Relaxed structures from a DFT study of the ligand transfer O* + SO2Cl2 → O-SO2Cl* + Cl*, which hands Cl to a top Ti atom (originally bonded to 5 O) on bare anatase TiO2(101)

They can include metastable forms and reference structures, such as a clean host or a free molecule. Learned potentials proposed many of the starting structures, and made any amorphous part.

A slab (Cl2O130STi64), relaxed in r2SCAN+rVV10 with the first 48 atoms held:
197
Lattice="12.7285 0 0 -3.7716 12.1569 0 0 0 30" pbc="T T F"
O 11.499 0.903 6
O 6.255 2.423 6
O 1.01 3.942 6
O 8.494 5.462 6
O 3.249 6.982 6
O -1.995 8.501 6
O 5.488 10.021 6
O 0.244 11.54 6
O 8.688 0.63 6.66
O 3.443 2.15 6.66
O 10.927 3.67 6.66
O 5.682 5.189 6.66
O 0.438 6.709 6.66
O 7.922 8.229 6.66
O 2.677 9.748 6.66
O -2.568 11.268 6.66
Ti 2.732 0.33 6.878
Ti 10.216 1.849 6.878
Ti 4.971 3.369 6.878
Ti -0.273 4.889 6.878
Ti 7.211 6.408 6.878
Ti 1.966 7.928 6.878
Ti 9.45 9.448 6.878
Ti 4.205 10.967 6.878
Ti 12.449 0.203 7.408
O 1.151 1.494 7.402
Ti 7.205 1.722 7.408
O 8.635 3.014 7.402
Ti 1.96 3.242 7.408
O 3.39 4.533 7.402
Ti 9.444 4.762 7.408
O -1.854 6.053 7.402
Ti 4.199 6.281 7.408
O 5.63 7.573 7.402
Ti -1.045 7.801 7.408
O 0.385 9.092 7.402
Ti 6.439 9.32 7.408
O 7.869 10.612 7.402
Ti 1.194 10.84 7.408
O 2.624 12.132 7.402
O 10.98 1.286 8.378
O 5.735 2.806 8.378
O 0.491 4.326 8.378
O 7.974 5.845 8.378
O 2.73 7.365 8.378
O -2.515 8.884 8.378
O 4.969 10.404 8.378
O -0.276 11.924 8.378
O 7.548 1.471 9.449
O 9.786 4.51 9.449
O -0.703 7.549 9.449
O 1.54 10.586 9.449
O 2.305 2.986 9.458
O 4.538 6.025 9.455
O 6.785 9.074 9.455
O -3.703 12.107 9.458
Ti 11.395 0.984 10.319
Ti 6.139 2.508 10.321
Ti 0.902 4.018 10.319
Ti 8.378 5.548 10.319
Ti 3.131 7.057 10.323
Ti -2.11 8.587 10.321
Ti 5.382 10.112 10.323
Ti 0.12 11.632 10.296
O 4.698 1.221 10.384
O -0.547 2.746 10.381
O 6.931 4.268 10.381
O 1.693 5.781 10.382
O 9.171 7.309 10.381
O 3.932 8.824 10.369
O -1.309 10.345 10.384
O 6.174 11.864 10.382
O 2.378 0.59 10.937
O 9.857 2.113 10.934
O 4.612 3.631 10.943
O -0.632 5.153 10.934
O 6.848 6.675 10.928
O 1.607 8.191 10.927
O 9.093 9.713 10.943
O 3.847 11.231 10.927
Ti 8.433 0.826 10.992
Ti 3.188 2.34 11.019
Ti 10.668 3.861 10.991
Ti 5.424 5.381 10.999
Ti 0.176 6.895 10.991
Ti 7.662 8.418 10.998
Ti 2.442 9.921 10.978
Ti -2.825 11.455 11.019
O 12.24 0.36 11.848
O 6.992 1.878 11.84
O 1.749 3.397 11.848
O 9.228 4.922 11.839
O -1.256 7.959 11.84
O 0.99 10.991 11.837
O 3.986 6.453 11.854
O 6.212 9.475 11.854
O 8.748 0.557 12.958
O 3.514 2.083 12.982
O 10.996 3.619 12.953
O 5.756 5.145 12.956
O 0.526 6.673 12.958
O 7.986 8.172 12.957
O 2.781 9.671 12.971
O -2.483 11.22 12.982
Ti 1.27 10.785 13.716
Ti 12.584 0.114 13.813
Ti 7.318 1.63 13.808
Ti 2.085 3.142 13.812
Ti 9.567 4.672 13.806
Ti 4.308 6.184 13.82
Ti -0.923 7.721 13.808
Ti 6.565 9.246 13.819
O 5.881 0.344 13.873
O 0.647 1.866 13.871
O 8.132 3.381 13.856
O 2.883 4.91 13.867
O 10.374 6.425 13.856
O 5.124 7.946 13.908
O -0.12 9.475 13.872
O 7.36 10.985 13.867
O 11.05 1.238 14.405
O 5.808 2.752 14.408
O 0.558 4.273 14.405
O 8.052 5.788 14.424
O -2.442 8.831 14.408
Ti -0.878 2.989 14.486
Ti 6.619 4.501 14.475
Ti 1.351 6.02 14.494
O 2.82 7.306 14.502
Ti 8.857 7.539 14.475
Ti 3.626 9.049 14.506
O 5.052 10.335 14.503
O -0.189 11.86 14.484
Ti 5.845 12.12 14.494
Ti 4.375 1.474 14.561
Ti -1.646 10.578 14.562
O 8.19 1 15.343
O 10.433 4.033 15.343
O 5.193 5.531 15.342
O -0.063 7.075 15.343
O 7.45 8.595 15.342
O 2.172 10.12 15.292
O 2.935 2.513 15.358
O -3.065 11.646 15.359
O -0.493 2.706 16.427
O 6.993 4.206 16.418
O 1.696 5.699 16.426
O 9.25 7.268 16.418
O 6.253 11.885 16.426
O 4.798 1.283 16.486
O -1.338 10.231 16.486
O 3.885 8.859 16.727
Ti 2.384 9.965 17.112
Ti 8.502 0.757 17.398
O 1.846 0.982 17.375
Ti 3.279 2.242 17.405
O 9.323 2.513 17.38
Ti 10.757 3.796 17.391
O 4.074 3.994 17.381
Ti 5.469 5.241 17.36
O -1.172 5.545 17.38
Ti 0.263 6.85 17.398
O 6.302 7.077 17.376
Ti 7.809 8.417 17.36
O 1.054 8.588 17.362
O 8.587 10.119 17.381
Ti -2.704 11.397 17.405
O 3.304 11.642 17.362
O 0.898 11.059 17.745
Ti 0.262 2.15 17.938
Ti 7.752 3.67 17.937
Ti 2.474 5.167 17.926
Ti 9.986 6.702 17.937
Ti 6.992 11.3 17.926
O 3.999 6.365 18.039
O 6.3 9.489 18.038
Ti 5.511 0.638 18.063
Ti 4.945 8.077 18.097
Ti -0.51 9.741 18.063
O 12.293 0.337 18.168
O 7.055 1.855 18.192
O 1.787 3.353 18.168
O 9.274 4.888 18.164
O -1.215 7.906 18.192
O 9.451 0.046 18.801
O 4.175 1.585 18.849
O 11.7 3.1 18.801
O 6.436 4.61 18.78
O 1.223 6.153 18.801
O 8.698 7.681 18.78
O -1.811 10.737 18.848
O 2.851 9.62 19.193
O 0.58 9.76 20.045
O 2.045 11.748 20.045
S 1.933 10.296 20.129
Cl 5.133 7.938 20.33
Cl 2.576 9.823 21.951
